Relaxed structures from a DFT study of F at the (11-21)[1-100] symmetric tilt grain boundary in hcp Ru

They can include metastable forms and reference structures, such as a clean host or a free molecule. Learned potentials proposed many of the starting structures, and made any amorphous part.

A bicrystal and its third vector (Ru80), relaxed in r2SCAN:
80
Lattice="7.0255 -4.4716 0 2.3418 4.4716 0 0 0 25.8927" pbc="T T T"
Ru 1.031 0.37 0.724
Ru 5.714 0.37 0.724
Ru 7.183 -1.657 1.341
Ru 4.841 2.815 1.341
Ru 3.348 0.799 1.945
Ru 8.032 0.799 1.945
Ru 4.838 -1.252 2.607
Ru 2.496 3.219 2.607
Ru 0.969 1.193 3.25
Ru 5.653 1.193 3.25
Ru 2.53 -0.824 3.887
Ru 7.213 -0.824 3.887
Ru 5.649 -2.855 4.542
Ru 3.307 1.616 4.542
Ru 4.867 -0.413 5.192
Ru 2.525 4.058 5.192
Ru 7.993 -2.445 5.837
Ru 5.651 2.026 5.837
Ru 2.522 -0.008 6.473
Ru 7.206 -0.008 6.473
Ru 5.652 -2.043 7.11
Ru 3.31 2.428 7.11
Ru 7.21 -4.074 7.754
Ru 4.868 0.397 7.754
Ru 3.308 -1.633 8.405
Ru 7.992 -1.633 8.405
Ru 2.53 0.808 9.058
Ru 7.213 0.808 9.058
Ru 5.653 -1.211 9.698
Ru 3.311 3.26 9.698
Ru 7.184 -3.234 10.338
Ru 4.842 1.237 10.338
Ru 3.351 -0.815 11.001
Ru 8.035 -0.815 11.001
Ru 4.843 -2.834 11.611
Ru 2.501 1.638 11.611
Ru 1.027 -0.385 12.22
Ru 5.711 -0.385 12.22
Ru 7.034 -2.517 12.941
Ru 4.693 1.955 12.941
Ru 3.653 -0.37 13.671
Ru 8.336 -0.37 13.671
Ru 4.527 -2.815 14.287
Ru 2.185 1.657 14.287
Ru 1.335 -0.799 14.891
Ru 6.019 -0.799 14.891
Ru 6.871 -3.219 15.554
Ru 4.529 1.252 15.554
Ru 3.714 -1.193 16.196
Ru 8.398 -1.193 16.196
Ru 2.154 0.824 16.834
Ru 6.838 0.824 16.834
Ru 6.06 -1.616 17.488
Ru 3.718 2.855 17.488
Ru 6.842 -4.058 18.139
Ru 4.5 0.413 18.139
Ru 3.716 -2.026 18.783
Ru 1.374 2.445 18.783
Ru 2.161 0.008 19.42
Ru 6.845 0.008 19.42
Ru 6.057 -2.428 20.056
Ru 3.715 2.043 20.056
Ru 4.499 -0.397 20.701
Ru 2.157 4.074 20.701
Ru 1.375 1.633 21.351
Ru 6.059 1.633 21.351
Ru 2.154 -0.808 22.004
Ru 6.838 -0.808 22.004
Ru 6.056 -3.26 22.645
Ru 3.715 1.211 22.645
Ru 4.525 -1.237 23.284
Ru 2.184 3.234 23.284
Ru 1.333 0.815 23.948
Ru 6.016 0.815 23.948
Ru 6.866 -1.638 24.558
Ru 4.524 2.834 24.558
Ru 3.657 0.385 25.167
Ru 8.34 0.385 25.167
Ru 4.675 -1.955 25.888
Ru 2.333 2.517 25.888
